Relaxed structures from a DFT study of Ge on Ga's site at the threading mixed (a+c) dislocation in GaN (P63mc)

They can include metastable forms and reference structures, such as a clean host or a free molecule. Learned potentials proposed many of the starting structures, and made any amorphous part.

The defect in the dipole's cell (Ga335GeN336, charge -1), relaxed in r2SCAN:
672
Lattice="19.2073 -19.3712 2.4399 18.9034 19.3712 -3.2153 0 0 10.3674" pbc="T T T"
N 13.831 11.939 -2.027
N 21.729 9.214 -1.762
N 17.014 11.969 -1.791
N 23.362 11.995 -1.775
N 20.209 11.977 -1.719
N 15.702 14.815 -1.696
N 18.828 14.759 -1.602
N 21.972 14.762 -1.605
Ga 28.049 7.451 -1.521
Ga 13.732 10.095 -1.477
Ga 26.463 10.164 -1.372
N 20.659 17.541 -1.394
N 17.492 17.572 -1.386
Ga 15.32 7.264 -1.343
Ga 26.62 4.721 -1.158
Ga 24.921 7.427 -1.211
Ga 16.926 10.101 -1.221
Ga 23.316 10.159 -1.169
Ga 15.402 12.936 -1.226
Ga 24.958 12.918 -1.172
Ga 18.562 7.342 -1.12
Ga 21.766 7.389 -1.082
Ga 20.138 10.128 -1.119
Ga 18.618 12.894 -1.073
Ga 21.804 12.908 -1.06
Ga 23.504 4.656 -0.963
Ga 28.577 2.088 -0.858
Ga 20.333 4.612 -0.922
Ga 17.268 15.689 -0.927
Ga 20.42 15.674 -0.894
Ga 25.425 1.936 -0.754
Ga 22.278 1.873 -0.672
Ga 19.107 18.455 -0.675
Ga 35.334 0.965 -0.611
Ga 32.187 1.242 -0.64
Ga 19.126 1.825 -0.643
N 32.572 4.782 -0.381
N 7.087 4.651 -0.266
Ga 12.846 0.542 -0.125
Ga 34.166 3.771 -0.121
N 10.362 4.581 -0.092
Ga 9.884 0.847 0.042
N 8.871 7.408 -0.045
Ga 3.576 0.925 0.072
Ga 6.738 0.919 0.056
N 10.543 10.215 0.139
N 29.559 4.803 0.244
Ga 16.779 -3.798 0.301
Ga 5.451 3.704 0.276
Ga 8.659 3.673 0.347
N 12.13 7.317 0.26
N 13.739 4.397 0.437
N 27.987 7.475 0.419
Ga 7.217 6.482 0.464
N 13.764 10.119 0.502
N 31.969 -4.647 0.605
Ga 11.932 3.579 0.577
N 15.347 7.258 0.63
N 26.416 10.188 0.572
N 12.204 -4.77 0.723
Ga 31.191 4.075 0.704
Ga 10.432 6.42 0.667
N 24.897 7.424 0.735
N 16.942 10.105 0.746
Ga 15.398 -6.588 0.823
N 26.593 4.699 0.784
N 18.576 7.324 0.843
N 20.133 10.132 0.838
N 23.292 10.17 0.782
N 15.417 12.945 0.757
N 24.911 12.951 0.777
N 10.651 -7.435 0.882
Ga 31.458 -6.385 0.94
N 17.126 4.497 0.932
Ga 29.612 6.605 0.869
N 21.765 7.378 0.871
Ga 12.092 9.199 0.923
N 18.609 12.914 0.889
N 21.775 12.931 0.894
N 20.355 4.583 1.037
N 23.512 4.634 0.988
N 17.232 15.728 1.04
N 33.518 -1.699 1.054
N 28.633 2.018 1.093
Ga 13.682 6.286 1.055
Ga 28.028 9.275 1.055
N 20.377 15.71 1.062
N 7.565 -7.385 1.24
Ga 13.845 -4.058 1.181
N 25.457 1.901 1.202
Ga 13.775 11.957 1.216
Ga 12.282 -6.583 1.331
N 9.237 -4.664 1.272
N 30.291 -0.524 1.336
N 35.363 1.02 1.348
N 32.234 1.321 1.3
N 15.996 1.645 1.345
N 19.149 1.783 1.315
N 22.305 1.843 1.284
Ga 26.509 6.537 1.296
Ga 15.31 9.14 1.252
Ga 24.891 9.251 1.342
N 19.071 18.497 1.28
Ga 33.314 -3.618 1.392
Ga 28.198 3.842 1.369
Ga 16.966 6.387 1.426
Ga 18.533 9.19 1.44
Ga 16.977 11.964 1.422
Ga 10.701 -9.24 1.494
N 6.185 -4.605 1.511
N 24.187 -0.909 1.548
N 27.286 -0.786 1.486
Ga 23.376 6.485 1.509
Ga 21.733 9.225 1.47
Ga 20.187 11.972 1.508
Ga 23.361 11.993 1.459
Ga 15.605 14.778 1.544
N 29.181 -3.434 1.609
N 11.202 -1.982 1.565
N 21.045 -0.958 1.617
Ga 15.579 3.519 1.578
Ga 25.127 3.749 1.643
Ga 20.198 6.448 1.553
Ga 18.776 14.74 1.632
Ga 21.942 14.748 1.629
N 8.068 -1.844 1.695
N 14.751 -1.362 1.695
N 17.879 -1.052 1.702
Ga 18.802 3.652 1.735
Ga 21.99 3.703 1.744
Ga 9.176 -6.502 1.783
N 4.915 -1.826 1.782
Ga 35.155 -0.869 1.783
N 12.825 0.574 1.805
N 34.145 3.856 1.814
Ga 17.462 17.538 1.839
Ga 20.628 17.518 1.834
Ga 10.838 -3.82 1.852
N 22.973 -3.706 1.878
N 26.126 -3.658 1.851
Ga 32.104 -0.633 1.854
Ga 27.117 1.069 1.91
N 19.841 -3.747 1.986
N 3.606 0.949 2.027
N 6.765 0.947 2.01
N 9.898 0.889 1.994
Ga 20.786 0.914 2.043
Ga 23.943 0.96 1.983
Ga 30.339 1.424 1.954
N 23.075 -14.72 2.133
N 24.805 -6.461 2.114
Ga 7.784 -3.704 2.146
Ga 28.966 -1.649 2.126
Ga 17.653 0.835 2.087
Ga 33.84 1.998 2.122
N 19.903 -14.723 2.198
N 23.269 -9.227 2.242
N 21.612 -6.49 2.154
N 16.755 -3.88 2.237
Ga 14.647 0.582 2.245
N 5.477 3.728 2.235
N 21.632 -11.981 2.267
N 24.834 -11.961 2.254
N 20.092 -9.25 2.345
N 26.494 -9.188 2.31
N 28.071 -6.399 2.258
Ga 4.662 -3.686 2.278
Ga 22.68 -1.835 2.319
Ga 25.831 -1.777 2.259
N 8.69 3.707 2.31
N 16.783 -14.664 2.386
N 18.476 -11.973 2.428
N 18.467 -6.54 2.352
Ga 19.53 -1.881 2.407
Ga 12.875 -1.395 2.404
Ga 9.71 -0.997 2.394
N 7.24 6.499 2.425
Ga 19.613 -18.451 2.549
Ga 27.87 -4.456 2.55
Ga 16.377 -2.034 2.519
Ga 3.366 -0.917 2.515
Ga 6.533 -0.923 2.468
N 11.96 3.604 2.533
N 31.074 3.776 2.517
N 16.939 -9.258 2.61
Ga 21.458 -4.623 2.645
Ga 24.609 -4.579 2.582
N 10.467 6.439 2.633
Ga 21.481 -15.681 2.736
N 15.34 -11.937 2.748
Ga 11.562 1.707 2.724
Ga 8.389 1.827 2.74
Ga 5.22 1.859 2.728
Ga 18.338 -15.682 2.845
Ga 23.234 -7.368 2.807
N 15.339 -6.56 2.762
Ga 18.371 -4.685 2.835
Ga 2.052 1.851 2.753
N 29.55 6.546 2.807
Ga 20.066 -12.921 2.942
Ga 23.229 -12.9 2.855
Ga 21.699 -10.152 2.926
Ga 24.882 -10.112 2.902
Ga 20.084 -7.412 2.928
Ga 26.451 -7.301 2.854
N 31.432 -6.411 2.905
Ga 32.679 4.685 2.864
N 12.123 9.205 2.896
Ga 28.094 -10.095 3.049
N 13.792 -9.24 3.005
N 13.725 -3.775 2.998
Ga 7.105 4.627 2.955
N 13.738 6.3 3.033
N 27.978 9.247 2.995
Ga 18.553 -10.167 3.109
Ga 10.363 4.542 3.121
Ga 16.94 -12.893 3.175
N 12.21 -11.893 3.191
Ga 16.967 -7.443 3.222
Ga 29.694 -7.265 3.198
N 26.453 6.494 3.239
Ga 8.857 7.399 3.172
N 15.328 9.162 3.221
N 13.746 12.052 3.18
N 12.219 -6.525 3.27
Ga 15.312 -4.723 3.319
N 33.312 -3.541 3.35
N 28.101 3.75 3.307
N 24.862 9.236 3.288
Ga 15.417 -10.147 3.441
N 10.644 -9.204 3.435
N 16.988 6.376 3.39
N 18.543 9.191 3.4
N 21.725 9.216 3.422
Ga 10.496 10.223 3.356
N 16.986 11.988 3.39
N 23.356 11.997 3.409
N 15.536 3.523 3.523
Ga 29.704 4.746 3.49
N 20.187 6.427 3.509
N 23.343 6.455 3.459
Ga 12.084 7.308 3.469
N 20.195 11.983 3.465
N 15.519 14.834 3.505
Ga 13.836 -12.807 3.59
Ga 31.813 -4.67 3.648
N 25.065 3.694 3.589
N 18.767 14.766 3.59
N 21.95 14.764 3.582
Ga 13.843 -7.447 3.665
N 9.115 -6.46 3.726
N 35.133 -0.824 3.74
N 18.764 3.622 3.693
N 21.942 3.661 3.697
Ga 13.768 4.424 3.669
Ga 28.049 7.45 3.663
Ga 13.697 10.153 3.72
N 10.741 -3.735 3.787
N 32.099 -0.611 3.793
Ga 15.309 7.285 3.842
Ga 26.461 10.164 3.812
N 20.647 17.539 3.79
N 17.467 17.57 3.796
Ga 12.272 -10.109 3.863
N 23.883 0.907 3.938
N 27.066 0.998 3.866
N 30.281 1.327 3.892
Ga 12.354 -4.726 3.97
N 17.605 0.792 4.037
N 20.732 0.865 3.996
Ga 26.622 4.718 4.025
Ga 24.92 7.426 3.973
Ga 16.915 10.114 3.966
Ga 23.314 10.16 4.016
Ga 15.373 12.94 3.985
Ga 24.954 12.918 4.013
Ga 10.717 -7.416 4.127
N 7.716 -3.653 4.091
N 28.946 -1.757 4.1
N 33.839 2.075 4.073
Ga 17.085 4.553 4.145
Ga 18.558 7.348 4.064
Ga 21.765 7.389 4.101
Ga 20.132 10.132 4.066
Ga 18.602 12.897 4.117
Ga 21.796 12.909 4.126
N 4.609 -3.646 4.229
N 25.788 -1.837 4.212
N 14.61 0.553 4.177
Ga 23.507 4.652 4.221
N 22.628 -1.887 4.272
Ga 33.494 -1.747 4.286
N 12.82 -1.322 4.339
Ga 28.59 2.081 4.328
Ga 20.333 4.613 4.262
Ga 17.183 15.695 4.263
Ga 20.389 15.675 4.291
N 19.477 -1.937 4.36
N 6.476 -0.876 4.424
N 9.652 -0.944 4.353
Ga 25.439 1.923 4.429
N 19.643 -18.417 4.506
Ga 7.59 -7.385 4.482
Ga 9.265 -4.69 4.517
N 24.584 -4.625 4.536
N 27.855 -4.556 4.53
N 16.374 -2.114 4.468
N 3.318 -0.875 4.47
Ga 32.192 1.233 4.539
Ga 19.128 1.826 4.54
Ga 22.285 1.87 4.511
Ga 19.093 18.451 4.511
N 21.405 -4.667 4.595
Ga 30.301 -0.549 4.585
Ga 35.339 0.964 4.572
Ga 15.977 1.721 4.567
N 21.501 -15.657 4.689
Ga 6.175 -4.62 4.748
Ga 27.323 -0.799 4.708
N 11.5 1.791 4.681
N 2.007 1.892 4.707
N 5.178 1.899 4.683
N 8.351 1.875 4.696
N 18.348 -15.647 4.795
N 23.238 -12.886 4.81
N 23.205 -7.389 4.762
N 26.441 -7.334 4.82
N 18.291 -4.744 4.778
Ga 11.15 -2.069 4.799
Ga 21.033 -0.922 4.845
Ga 24.188 -0.882 4.78
N 32.573 4.782 4.801
N 20.059 -12.904 4.891
N 21.682 -10.152 4.877
N 24.884 -10.115 4.86
N 20.034 -7.434 4.875
Ga 8.036 -1.878 4.922
Ga 14.727 -1.28 4.934
Ga 17.866 -0.991 4.924
N 7.088 4.652 4.918
N 28.119 -10.097 5.017
Ga 4.885 -1.848 5.011
N 16.913 -12.868 5.117
N 18.517 -10.167 5.054
Ga 22.974 -3.674 5.106
Ga 26.167 -3.63 5.061
Ga 12.847 0.542 5.059
Ga 34.166 3.769 5.062
N 10.362 4.584 5.092
N 8.872 7.413 5.14
N 16.896 -7.474 5.165
N 29.73 -7.268 5.171
Ga 19.838 -3.708 5.219
Ga 29.342 -3.481 5.202
Ga 9.885 0.848 5.226
Ga 6.74 0.92 5.239
Ga 18.095 -17.512 5.26
Ga 24.79 -6.424 5.342
N 15.192 -4.815 5.255
Ga 3.578 0.926 5.256
N 10.542 10.234 5.329
Ga 19.955 -14.758 5.433
Ga 23.111 -14.745 5.362
N 15.361 -10.162 5.382
Ga 21.614 -6.461 5.386
N 29.559 4.805 5.427
N 12.129 7.326 5.444
N 13.771 -12.84 5.529
Ga 21.663 -11.989 5.5
Ga 24.843 -11.966 5.48
Ga 23.275 -9.211 5.472
Ga 26.478 -9.174 5.531
Ga 28.022 -6.355 5.474
N 31.401 -4.4 5.462
Ga 16.78 -3.797 5.484
Ga 5.452 3.705 5.46
Ga 8.66 3.674 5.531
Ga 16.857 -14.717 5.626
Ga 20.119 -9.24 5.581
N 13.766 -7.481 5.604
Ga 18.49 -6.511 5.593
N 13.737 4.403 5.62
Ga 7.219 6.485 5.648
N 27.987 7.476 5.602
Ga 18.528 -11.992 5.667
N 13.745 10.165 5.683
N 12.209 -10.136 5.802
Ga 11.932 3.581 5.761
Ga 10.433 6.425 5.849
N 15.34 7.274 5.811
N 26.416 10.188 5.756
Ga 16.987 -9.269 5.851
N 12.203 -4.771 5.907
Ga 31.191 4.077 5.887
N 24.895 7.426 5.918
N 16.936 10.117 5.929
N 15.408 12.964 5.946
Ga 15.407 -11.975 5.989
Ga 15.398 -6.588 6.007
N 26.59 4.703 5.966
N 18.573 7.329 6.025
N 20.13 10.136 6.021
N 23.29 10.171 5.965
N 24.91 12.951 5.961
N 10.65 -7.436 6.066
Ga 31.3 -6.264 6.094
N 17.123 4.502 6.114
Ga 29.613 6.606 6.053
N 21.763 7.38 6.054
Ga 12.093 9.214 6.106
N 18.6 12.916 6.074
N 21.771 12.932 6.078
Ga 13.849 -9.271 6.249
N 33.478 -1.689 6.241
N 20.353 4.585 6.221
N 23.51 4.636 6.17
Ga 13.681 6.292 6.238
Ga 28.027 9.276 6.238
N 17.183 15.731 6.213
N 20.36 15.71 6.244
N 28.628 2.026 6.277
Ga 12.279 -11.935 6.434
N 7.562 -7.385 6.424
Ga 13.845 -4.058 6.364
N 25.45 1.908 6.383
Ga 15.297 9.165 6.428
Ga 13.721 12.052 6.375
Ga 12.282 -6.583 6.515
N 9.233 -4.664 6.456
N 30.27 -0.519 6.517
N 35.354 1.017 6.532
N 32.225 1.331 6.481
N 15.995 1.646 6.528
N 19.148 1.785 6.498
N 22.303 1.844 6.467
Ga 26.507 6.539 6.479
Ga 24.89 9.253 6.525
N 19.061 18.495 6.464
Ga 33.091 -3.575 6.574
N 27.275 -0.775 6.648
Ga 28.195 3.849 6.551
Ga 16.962 6.395 6.607
Ga 18.527 9.196 6.623
Ga 16.963 11.977 6.612
Ga 23.358 11.994 6.643
Ga 10.7 -9.24 6.678
N 6.177 -4.604 6.696
N 11.201 -1.982 6.749
N 24.184 -0.906 6.731
Ga 20.196 6.451 6.736
Ga 23.374 6.487 6.692
Ga 21.73 9.227 6.653
Ga 20.182 11.976 6.693
Ga 15.504 14.802 6.714
N 21.043 -0.957 6.8
Ga 15.58 3.521 6.762
Ga 25.124 3.754 6.825
Ga 18.744 14.748 6.807
Ga 21.932 14.75 6.81
N 8.065 -1.845 6.879
N 14.751 -1.362 6.879
N 17.879 -1.051 6.885
Ga 18.8 3.654 6.917
Ga 21.988 3.704 6.926
Ga 9.174 -6.503 6.967
Ga 10.836 -3.82 7.035
N 26.101 -3.66 7.014
N 29.144 -3.407 7.027
N 4.909 -1.827 6.966
Ga 35.135 -0.869 6.973
Ga 32.08 -0.608 7.048
N 12.825 0.573 6.988
N 34.143 3.858 6.997
Ga 17.445 17.534 7.02
Ga 20.62 17.517 7.017
N 22.965 -3.705 7.059
Ga 27.105 1.076 7.081
Ga 30.328 1.438 7.135
N 18.052 -17.461 7.215
N 19.839 -3.746 7.169
N 3.603 0.948 7.211
N 6.763 0.946 7.194
N 9.897 0.888 7.177
Ga 20.784 0.916 7.225
Ga 23.939 0.962 7.165
N 23.076 -14.719 7.317
N 21.61 -6.49 7.338
N 24.801 -6.462 7.301
Ga 7.779 -3.704 7.33
Ga 17.652 0.836 7.271
Ga 33.835 2.001 7.306
N 19.904 -14.723 7.382
N 24.834 -11.961 7.438
N 23.268 -9.228 7.426
N 28.053 -6.393 7.443
N 16.754 -3.88 7.42
Ga 25.826 -1.778 7.429
Ga 28.926 -1.601 7.353
Ga 14.647 0.583 7.428
N 5.477 3.727 7.418
N 21.632 -11.981 7.451
N 20.091 -9.251 7.529
N 26.492 -9.19 7.494
N 18.466 -6.54 7.536
Ga 4.651 -3.687 7.463
Ga 22.676 -1.834 7.501
N 8.689 3.706 7.493
N 16.783 -14.664 7.569
N 18.476 -11.973 7.612
Ga 19.528 -1.881 7.59
Ga 12.874 -1.395 7.587
Ga 9.709 -0.998 7.577
N 7.241 6.5 7.609
Ga 19.617 -18.45 7.734
Ga 16.377 -2.034 7.702
Ga 3.359 -0.919 7.7
Ga 6.529 -0.924 7.652
N 11.96 3.601 7.717
N 31.072 3.778 7.701
N 16.938 -9.258 7.793
Ga 21.453 -4.623 7.828
Ga 24.594 -4.579 7.761
Ga 27.797 -4.47 7.757
N 10.467 6.435 7.816
Ga 21.482 -15.681 7.92
N 15.34 -11.938 7.931
N 15.339 -6.56 7.946
Ga 11.561 1.706 7.907
Ga 2.049 1.849 7.936
Ga 8.387 1.826 7.923
Ga 5.218 1.858 7.912
Ga 18.339 -15.681 8.029
Ga 23.229 -12.9 8.039
Ga 23.231 -7.369 7.992
Ga 26.449 -7.306 8.04
Ga 18.369 -4.685 8.018
Ga 32.678 4.686 8.048
N 29.55 6.547 7.99
Ga 20.065 -12.921 8.125
Ga 21.698 -10.153 8.11
Ga 24.881 -10.113 8.086
Ga 20.083 -7.413 8.112
N 31.396 -6.241 8.071
Ga 7.105 4.627 8.139
N 12.13 9.187 8.08
Ga 28.097 -10.086 8.235
N 13.792 -9.239 8.189
N 13.724 -3.775 8.181
N 13.741 6.291 8.217
N 27.979 9.248 8.178
Ga 18.553 -10.167 8.293
Ga 10.362 4.539 8.303
Ga 16.94 -12.894 8.359
N 12.211 -11.893 8.375
Ga 16.967 -7.443 8.406
Ga 29.723 -7.221 8.374
N 26.453 6.497 8.423
Ga 8.858 7.399 8.354
N 15.356 9.123 8.398
N 12.219 -6.524 8.454
Ga 15.312 -4.722 8.503
N 33.152 -3.531 8.535
N 28.098 3.757 8.489
N 24.864 9.236 8.471
Ga 10.509 10.222 8.53
Ga 15.417 -10.147 8.625
N 10.644 -9.204 8.619
N 16.997 6.363 8.572
N 23.343 6.456 8.642
N 18.553 9.182 8.583
N 15.537 3.519 8.708
Ga 29.703 4.748 8.674
N 20.191 6.424 8.693
Ga 12.083 7.297 8.651
Ga 13.836 -12.807 8.773
Ga 13.843 -7.446 8.848
N 25.061 3.702 8.771
N 9.114 -6.46 8.909
N 35.118 -0.821 8.925
N 18.766 3.619 8.876
N 21.94 3.663 8.88
Ga 13.767 4.418 8.852
Ga 12.272 -10.109 9.047
N 10.74 -3.735 8.97
N 32.078 -0.594 8.986
N 27.043 1.02 9.042
N 23.875 0.913 9.121
N 30.27 1.34 9.075
Ga 12.354 -4.726 9.153
Ga 31.474 -4.399 9.165
N 17.603 0.792 9.22
N 20.729 0.866 9.179
Ga 10.716 -7.416 9.31
N 7.714 -3.654 9.275
N 28.853 -1.662 9.32
N 33.836 2.079 9.256
Ga 17.088 4.547 9.329
N 4.603 -3.646 9.412
N 25.76 -1.827 9.39
N 14.608 0.552 9.361
N 19.472 -1.938 9.544
N 22.614 -1.887 9.455
Ga 33.468 -1.748 9.46
N 12.819 -1.322 9.523
N 9.651 -0.945 9.536
N 6.474 -0.876 9.607
N 19.637 -18.421 9.69
Ga 7.589 -7.385 9.665
Ga 9.264 -4.689 9.7
N 24.561 -4.622 9.72
N 27.757 -4.53 9.728
N 16.371 -2.115 9.652
N 3.314 -0.876 9.653
N 21.396 -4.669 9.779
Ga 30.283 -0.526 9.782
Ga 15.976 1.719 9.751
N 21.5 -15.659 9.873
N 23.208 -7.389 9.947
Ga 6.171 -4.62 9.931
Ga 27.258 -0.753 9.915
N 11.499 1.79 9.865
N 2.005 1.891 9.89
N 5.176 1.898 9.867
N 8.35 1.874 9.88
N 18.346 -15.649 9.979
N 23.239 -12.886 9.994
N 24.887 -10.113 10.045
N 26.455 -7.329 10.008
N 18.288 -4.746 9.962
Ga 11.149 -2.07 9.983
Ga 21.025 -0.921 10.029
Ga 24.166 -0.876 9.961
N 20.059 -12.905 10.075
N 21.683 -10.152 10.061
N 20.034 -7.435 10.059
Ge 29.311 -3.464 10.106
Ga 8.034 -1.878 10.106
Ga 14.725 -1.281 10.117
Ga 17.862 -0.991 10.108
N 18.517 -10.167 10.238
N 28.125 -10.095 10.202
Ga 4.881 -1.848 10.194
N 16.913 -12.868 10.301
N 16.896 -7.475 10.349
Ga 22.958 -3.673 10.291
Ga 26.114 -3.608 10.267
Ga 18.09 -17.514 10.444
N 29.776 -7.257 10.356
N 15.191 -4.815 10.439
Ga 19.832 -3.708 10.403
Ga 23.11 -14.745 10.546
Ga 24.794 -6.421 10.524
Ga 19.954 -14.759 10.616
N 15.361 -10.162 10.566
Ga 21.614 -6.461 10.569
N 13.771 -12.84 10.712
Ga 21.663 -11.99 10.684
Ga 24.844 -11.965 10.663
Ga 23.277 -9.211 10.656
Ga 26.483 -9.171 10.715
Ga 28.046 -6.357 10.663
Ga 16.857 -14.717 10.809
Ga 20.119 -9.241 10.765
N 13.767 -7.481 10.788
Ga 18.49 -6.511 10.777
Ga 18.528 -11.992 10.851
N 12.209 -10.136 10.986
Ga 16.987 -9.269 11.035
Ga 15.407 -11.975 11.173
Ga 13.849 -9.271 11.432
Ga 12.279 -11.934 11.618
N 18.049 -17.461 12.398
